Relaxed surfaces of GeCd14Te16 (P-42m)

Miller indices refer to the conventional cell with roughly a = 6.5 Å, c = 25.7 Å. A slab's termination, or an adsorbate's site, needn't be the most stable one. Unless it was free, the lattice is the bulk crystal's, which may come from another functional.

A (110) slab (42 Cd, 3 Ge and 48 Te atoms), relaxed in r2SCAN+rVV10 with the first 31 atoms held:
93
Lattice="9.2112 0 0 0 25.2202 0 0 0 25.9273" pbc="T T F"
Te 0 1.186 11.84
Te 4.606 1.186 11.817
Cd 2.303 2.829 11.829
Cd 6.908 2.829 11.829
Te 0 7.718 11.807
Cd 2.303 9.349 11.829
Cd 6.908 9.349 11.829
Te 0 14.241 11.83
Te 4.606 14.241 11.827
Cd 2.303 15.871 11.829
Cd 6.908 15.871 11.829
Te 4.606 20.76 11.796
Cd 2.303 22.391 11.829
Cd 6.908 22.391 11.829
Te 4.606 7.718 11.85
Te 0 20.76 11.862
Ge 4.606 0 14.132
Te 2.27 4.46 14.132
Te 6.942 4.46 14.132
Cd 4.606 6.043 14.132
Cd 0 6.132 14.132
Te 2.301 10.979 14.132
Te 6.91 10.979 14.132
Cd 0 12.61 14.132
Cd 4.606 12.61 14.132
Te 2.324 17.502 14.132
Te 6.887 17.502 14.132
Cd 0 19.088 14.132
Cd 4.606 19.177 14.132
Te 2.291 24.035 14.132
Te 6.92 24.035 14.132
Te 4.606 1.35 6.337
Te 0 7.567 7.021
Te 4.606 7.581 7.011
Te 0 14.102 7.005
Te 4.606 14.115 7.008
Te 0 20.521 6.955
Te 4.606 20.663 7.029
Te 0 1.246 7.273
Cd 2.586 2.457 7.692
Cd 6.625 2.457 7.692
Cd 2.302 8.878 7.822
Cd 6.909 8.878 7.822
Cd 2.298 15.411 7.815
Cd 6.913 15.411 7.815
Cd 2.236 21.896 7.792
Cd 6.975 21.896 7.792
Cd 0 6.121 9.422
Cd 4.606 6.192 9.447
Cd 0 12.69 9.428
Cd 4.606 12.694 9.425
Cd 0 19.226 9.449
Cd 4.606 19.196 9.406
Te 2.343 24.058 9.521
Te 6.868 24.058 9.521
Ge 0 25.215 9.524
Te 2.334 4.496 9.565
Te 6.878 4.496 9.565
Te 2.304 11.034 9.567
Te 6.907 11.034 9.567
Te 2.297 17.555 9.571
Te 6.914 17.555 9.571
Te 0 1.279 16.167
Te 0 20.843 16.341
Te 0 7.764 16.422
Te 4.606 7.75 16.388
Te 0 14.3 16.39
Te 4.606 14.299 16.395
Te 4.606 1.137 16.455
Cd 2.377 2.869 16.496
Cd 6.834 2.869 16.496
Cd 2.308 9.422 16.527
Cd 6.903 9.422 16.527
Cd 2.302 15.957 16.534
Cd 6.909 15.957 16.534
Te 4.606 20.808 16.473
Cd 2.335 22.487 16.5
Cd 6.876 22.487 16.5
Cd 0 5.558 18.11
Cd 4.606 5.599 18.135
Cd 0 12.147 18.137
Cd 4.606 12.149 18.142
Cd 0 18.724 18.121
Ge 0 24.852 18.086
Cd 4.606 18.628 18.195
Te 2.31 4.267 18.924
Te 6.901 4.267 18.924
Te 2.303 10.844 18.946
Te 6.908 10.844 18.946
Te 2.174 23.983 18.897
Te 7.038 23.983 18.897
Te 2.271 17.37 18.956
Te 6.94 17.37 18.956

A (103) slab (56 Cd, 4 Ge and 64 Te atoms), relaxed in r2SCAN+rVV10 with the first 46 atoms held:
124
Lattice="13.0266 0 0 0 31.9041 0 0 0 24.6776" pbc="T T F"
Te 1.613 1.124 10.618
Te 8.127 1.124 10.618
Cd 0 19.695 10.606
Cd 6.513 19.695 10.606
Te 4.861 17.423 10.876
Te 11.375 17.423 10.876
Cd 3.257 30.768 10.946
Cd 9.77 30.768 10.946
Cd 0 15.159 11.212
Cd 6.513 15.159 11.212
Te 1.652 28.463 11.19
Te 8.165 28.463 11.19
Te 4.9 12.847 11.461
Te 11.413 12.847 11.461
Cd 3.257 26.162 11.497
Cd 9.77 26.162 11.497
Cd 0 10.552 11.762
Cd 6.513 10.552 11.762
Te 1.637 23.861 11.784
Te 8.15 23.861 11.784
Te 4.884 8.266 12.049
Te 11.397 8.266 12.049
Cd 0 5.979 12.339
Cd 6.513 5.979 12.339
Te 4.884 3.692 12.628
Te 11.397 3.692 12.628
Cd 0 1.407 12.916
Cd 6.513 1.407 12.916
Te 1.637 20.002 12.893
Te 8.15 20.002 12.893
Cd 3.257 17.7 13.18
Cd 9.77 17.7 13.18
Te 4.9 31.015 13.216
Te 11.413 31.015 13.216
Te 1.652 15.399 13.488
Te 8.165 15.399 13.488
Cd 0 28.703 13.466
Cd 6.513 28.703 13.466
Cd 3.257 13.095 13.732
Cd 9.77 13.095 13.732
Te 4.861 26.44 13.802
Te 11.375 26.44 13.802
Te 1.613 10.834 14.06
Te 8.127 10.834 14.06
Cd 0 24.168 14.071
Cd 6.513 24.168 14.071
Te 4.873 7.755 7.141
Te 11.092 7.547 7.377
Te 1.401 23.896 7.581
Te 7.911 23.857 7.582
Te 4.655 3.052 7.833
Te 11.14 3.045 7.869
Cd 5.915 5.508 8.197
Te 1.41 19.44 8.166
Te 7.938 19.38 8.188
Cd 13.02 9.066 8.308
Cd 12.498 5.351 8.445
Te 4.591 30.433 8.462
Te 11.104 30.432 8.463
Te 1.26 14.938 8.656
Cd 9.32 21.729 8.653
Cd 2.814 21.774 8.65
Te 7.866 14.795 8.761
Cd 5.949 0.896 8.92
Cd 12.464 0.883 8.933
Te 4.808 25.864 9.143
Te 11.317 25.869 9.144
Cd 9.18 17.163 9.198
Cd 2.685 17.258 9.18
Te 7.862 10.255 9.301
Cd 3.661 7.909 9.528
Cd 6.001 28.34 9.488
Cd 12.528 28.338 9.479
Te 1.915 10.309 9.652
Cd 2.815 13.009 9.681
Ge 0.027 23.977 9.702
Ge 6.542 23.971 9.704
Cd 9.589 8.125 9.817
Cd 9.179 12.598 9.793
Te 8.081 5.7 10.024
Te 1.674 5.793 10.065
Cd 3.285 3.44 10.239
Cd 9.761 3.459 10.306
Te 4.921 22.037 10.425
Te 11.435 22.038 10.415
Te 4.922 21.824 14.262
Te 11.434 21.825 14.253
Cd 3.248 8.499 14.372
Cd 9.799 8.518 14.438
Te 8.187 6.166 14.612
Te 1.568 6.259 14.654
Cd 3.075 3.834 14.861
Cd 2.665 31.265 14.885
Te 8.428 1.649 15.026
Ge 0.028 19.891 14.974
Ge 6.54 19.885 14.975
Cd 9.328 30.854 14.997
Cd 10.175 4.05 15.15
Cd 6.015 15.524 15.199
Cd 12.514 15.522 15.19
Te 1.349 1.703 15.377
Te 4.804 17.994 15.534
Te 11.321 17.999 15.535
Cd 9.198 26.604 15.497
Cd 2.666 26.699 15.479
Cd 5.951 11.075 15.745
Cd 12.463 11.062 15.757
Te 1.353 29.067 15.917
Cd 2.806 22.133 16.025
Cd 9.328 22.089 16.027
Te 7.773 28.924 16.021
Cd 5.985 6.607 16.233
Te 4.591 13.431 16.215
Te 11.104 13.429 16.216
Cd 6.507 2.893 16.37
Cd 12.428 6.451 16.481
Te 7.923 24.422 16.512
Te 1.425 24.482 16.49
Te 4.626 8.913 16.808
Te 11.168 8.907 16.844
Te 1.398 20.005 17.096
Te 7.914 19.966 17.097
Te 4.579 4.412 17.3
Te 11.387 4.203 17.536

A (104) slab (42 Cd, 3 Ge and 48 Te atoms), relaxed in r2SCAN+rVV10 with the first 31 atoms held:
93
Lattice="6.5133 0 0 0 36.2606 0 0 0 26.2667" pbc="T T F"
Te 1.637 31.23 11.72
Cd 3.257 33.548 11.763
Te 1.652 35.87 11.785
Cd 3.257 1.925 11.871
Te 1.613 4.209 11.867
Cd 3.257 6.502 11.917
Te 1.629 8.807 11.955
Cd 3.257 11.111 11.995
Te 1.629 13.414 12.035
Cd 3.257 15.719 12.073
Te 1.613 18.012 12.123
Cd 3.257 20.296 12.119
Te 1.652 22.612 12.205
Cd 3.257 24.933 12.228
Te 1.637 27.252 12.27
Te 4.877 28.902 13.974
Cd 0 31.209 14.028
Te 4.861 33.496 14.083
Cd 0 35.784 14.072
Te 4.9 1.847 14.153
Cd 0 4.162 14.182
Te 4.884 6.466 14.222
Cd 0 8.771 14.26
Te 4.884 11.076 14.298
Cd 0 13.379 14.338
Ge 0 26.901 14.26
Te 4.9 15.694 14.367
Cd 0 18.018 14.448
Te 4.861 20.306 14.437
Cd 0 22.593 14.493
Te 4.877 24.9 14.546
Te 1.531 4.217 7.067
Te 1.511 8.84 7.137
Te 1.506 13.453 7.215
Te 1.82 35.669 7.221
Te 1.51 18.059 7.294
Te 1.488 22.658 7.393
Te 1.562 27.263 7.464
Te 1.359 31.759 7.566
Cd 2.781 1.865 7.872
Cd 2.807 6.507 7.913
Cd 2.804 11.124 7.984
Cd 2.805 15.736 8.062
Cd 2.801 20.349 8.146
Cd 2.81 24.937 8.224
Cd 2.84 29.568 8.357
Te 4.788 33.601 9.389
Cd 0.104 35.784 9.375
Cd 0.071 4.167 9.454
Cd 0.086 8.803 9.548
Te 4.969 1.876 9.618
Cd 0.085 13.421 9.627
Te 4.954 6.505 9.665
Te 4.949 11.12 9.74
Cd 0.085 18.038 9.702
Ge 6.496 31.665 9.706
Te 4.947 15.734 9.82
Cd 0.072 22.689 9.81
Cd 0.093 27.327 9.835
Te 4.959 20.351 9.886
Te 4.949 24.992 9.977
Te 4.947 29.579 10.145
Te 1.628 26.553 16.259
Te 1.677 31.186 16.297
Te 1.685 4.117 16.45
Cd 3.316 28.874 16.361
Te 1.667 35.784 16.367
Cd 3.352 1.807 16.538
Te 1.685 8.721 16.526
Cd 3.333 33.497 16.487
Cd 3.348 6.406 16.621
Te 1.686 13.325 16.606
Cd 3.349 11.005 16.698
Te 1.754 17.931 16.668
Cd 3.233 20.347 16.749
Cd 3.377 15.584 16.756
Te 1.678 22.678 16.796
Cd 5.979 26.6 17.996
Cd 6.024 31.123 18.026
Cd 6.053 35.746 18.133
Cd 6.057 4.074 18.204
Cd 6.059 8.677 18.282
Cd 6.064 13.274 18.365
Cd 6.11 17.815 18.365
Ge 6.428 22.345 18.698
Te 4.643 28.848 18.841
Te 4.755 33.421 18.904
Te 4.74 1.771 18.981
Te 4.812 24.256 18.956
Te 4.752 6.372 19.052
Te 4.75 10.977 19.131
Te 4.886 20.229 19.08
Te 4.756 15.586 19.206

A (111) slab (42 Cd, 3 Ge and 48 Te atoms), relaxed in r2SCAN+rVV10 with the first 35 atoms held:
93
Lattice="9.2112 0 0 4.6056 25.6373 0 0 0 27.7568" pbc="T T F"
Cd 6.908 20.786 11.505
Cd 11.514 20.786 11.505
Te 2.304 9.146 11.721
Te 6.907 9.146 11.721
Cd 4.606 10.75 12.014
Cd 9.211 10.75 12.014
Te 4.606 24.733 12.238
Te 9.211 24.737 12.215
Cd 2.303 0.715 12.522
Cd 6.908 0.715 12.522
Te 6.93 15.563 12.892
Te 11.493 15.563 12.892
Cd 4.606 17.123 13.177
Cd 9.211 17.21 13.193
Te 4.606 5.52 13.421
Te 9.211 5.528 13.379
Cd 2.303 7.128 13.693
Cd 6.908 7.128 13.693
Te 6.897 21.989 14.066
Te 11.526 21.989 14.066
Ge 9.211 23.155 14.279
Te 4.606 11.941 14.57
Te 9.211 11.94 14.573
Cd 6.908 13.545 14.865
Cd 11.514 13.545 14.865
Te 2.27 1.905 15.08
Te 6.942 1.905 15.08
Cd 4.606 3.463 15.365
Cd 9.211 3.55 15.381
Te 4.606 18.36 15.71
Te 9.211 18.348 15.776
Cd 6.908 19.958 16.036
Cd 11.514 19.958 16.036
Te 2.301 8.319 16.251
Te 6.91 8.319 16.251
Te 2.304 9.847 7.032
Te 6.908 9.847 7.032
Te 4.606 25.556 7.803
Cd 4.606 10.962 8.036
Cd 9.211 10.962 8.031
Te 9.211 24.966 8.02
Te 6.894 16.251 8.096
Te 11.529 16.251 8.096
Te 4.606 6.312 8.63
Te 9.211 6.304 8.627
Cd 2.48 0.865 8.782
Cd 6.732 0.865 8.782
Cd 2.301 7.884 9.095
Cd 6.91 7.884 9.095
Cd 4.606 17.403 9.129
Cd 9.211 17.363 9.092
Te 6.757 22.531 9.3
Te 11.665 22.531 9.3
Ge 4.606 23.837 9.772
Te 4.606 12.818 10.115
Te 9.211 12.815 10.109
Cd 6.909 14.457 10.256
Cd 11.513 14.457 10.256
Te 2.329 2.847 10.683
Te 6.882 2.847 10.683
Cd 9.211 4.502 10.67
Cd 4.606 4.565 10.716
Te 9.211 19.183 11.187
Te 4.606 19.165 11.272
Te 4.606 23.783 16.512
Cd 4.606 10.012 16.651
Cd 9.211 10.016 16.657
Te 9.211 23.911 16.741
Cd 6.841 25.428 16.979
Cd 11.581 25.428 16.979
Te 6.906 14.786 17.39
Te 11.517 14.786 17.39
Cd 2.314 5.969 17.581
Cd 6.897 5.969 17.581
Cd 4.606 16.418 17.803
Cd 9.211 16.391 17.846
Te 4.606 4.507 18.096
Te 9.211 4.547 18.124
Te 6.952 21.2 18.594
Te 11.47 21.2 18.594
Cd 2.308 12.376 18.736
Cd 6.904 12.376 18.736
Ge 4.606 22.519 18.858
Cd 4.606 1.904 19.184
Cd 9.211 1.938 19.183
Te 4.606 10.919 19.297
Te 9.211 10.932 19.299
Te 2.292 0.557 19.731
Te 6.919 0.557 19.731
Cd 6.837 18.743 19.833
Cd 11.585 18.743 19.833
Te 9.211 17.395 20.439
Te 4.606 17.236 20.477

A (111) slab (42 Cd, 3 Ge and 48 Te atoms), relaxed in r2SCAN+rVV10 with the first 35 atoms held:
93
Lattice="9.2112 0 0 4.6056 25.6373 0 0 0 27.7568" pbc="T T F"
Cd 6.908 20.786 11.505
Cd 11.514 20.786 11.505
Te 2.304 9.146 11.721
Te 6.907 9.146 11.721
Cd 4.606 10.75 12.014
Cd 9.211 10.75 12.014
Te 4.606 24.733 12.238
Te 9.211 24.737 12.215
Cd 2.303 0.715 12.522
Cd 6.908 0.715 12.522
Te 6.93 15.563 12.892
Te 11.493 15.563 12.892
Cd 4.606 17.123 13.177
Cd 9.211 17.21 13.193
Te 4.606 5.52 13.421
Te 9.211 5.528 13.379
Cd 2.303 7.128 13.693
Cd 6.908 7.128 13.693
Te 6.897 21.989 14.066
Te 11.526 21.989 14.066
Ge 9.211 23.155 14.279
Te 4.606 11.941 14.57
Te 9.211 11.94 14.573
Cd 6.908 13.545 14.865
Cd 11.514 13.545 14.865
Te 2.27 1.905 15.08
Te 6.942 1.905 15.08
Cd 4.606 3.463 15.365
Cd 9.211 3.55 15.381
Te 4.606 18.36 15.71
Te 9.211 18.348 15.776
Cd 6.908 19.958 16.036
Cd 11.514 19.958 16.036
Te 2.301 8.319 16.251
Te 6.91 8.319 16.251
Te 2.304 9.849 7.032
Te 6.907 9.849 7.032
Te 4.606 25.562 7.809
Te 9.211 25.064 7.882
Cd 4.606 10.962 8.034
Cd 9.211 10.96 8.027
Te 6.894 16.258 8.099
Te 11.529 16.258 8.099
Te 4.606 6.314 8.628
Te 9.211 6.302 8.629
Cd 2.484 0.902 8.743
Cd 6.727 0.902 8.743
Cd 2.3 7.878 9.09
Cd 6.911 7.878 9.09
Cd 4.606 17.408 9.129
Cd 9.211 17.365 9.097
Te 6.761 22.53 9.307
Te 11.661 22.53 9.307
Ge 4.606 23.835 9.77
Te 4.606 12.82 10.115
Te 9.211 12.815 10.108
Cd 6.91 14.454 10.252
Cd 11.512 14.454 10.252
Te 2.332 2.846 10.685
Te 6.879 2.846 10.685
Cd 9.211 4.493 10.668
Cd 4.606 4.564 10.712
Te 9.211 19.183 11.194
Te 4.606 19.166 11.276
Te 4.606 23.797 16.529
Cd 4.606 10.009 16.65
Cd 9.211 10.013 16.656
Te 9.211 23.907 16.743
Cd 6.847 25.436 16.988
Cd 11.575 25.436 16.988
Te 6.905 14.785 17.392
Te 11.518 14.785 17.392
Cd 2.313 5.972 17.585
Cd 6.898 5.972 17.585
Cd 4.606 16.416 17.802
Cd 9.211 16.385 17.845
Te 4.606 4.513 18.097
Te 9.211 4.55 18.126
Te 6.942 21.199 18.596
Te 11.481 21.199 18.596
Cd 2.308 12.373 18.736
Cd 6.904 12.373 18.736
Ge 4.606 22.519 18.866
Cd 4.606 1.916 19.195
Cd 9.211 1.945 19.196
Te 4.606 10.918 19.298
Te 9.211 10.932 19.299
Te 2.294 0.567 19.742
Te 6.917 0.567 19.742
Cd 6.834 18.738 19.83
Cd 11.588 18.738 19.83
Te 9.211 17.399 20.436
Te 4.606 17.234 20.479
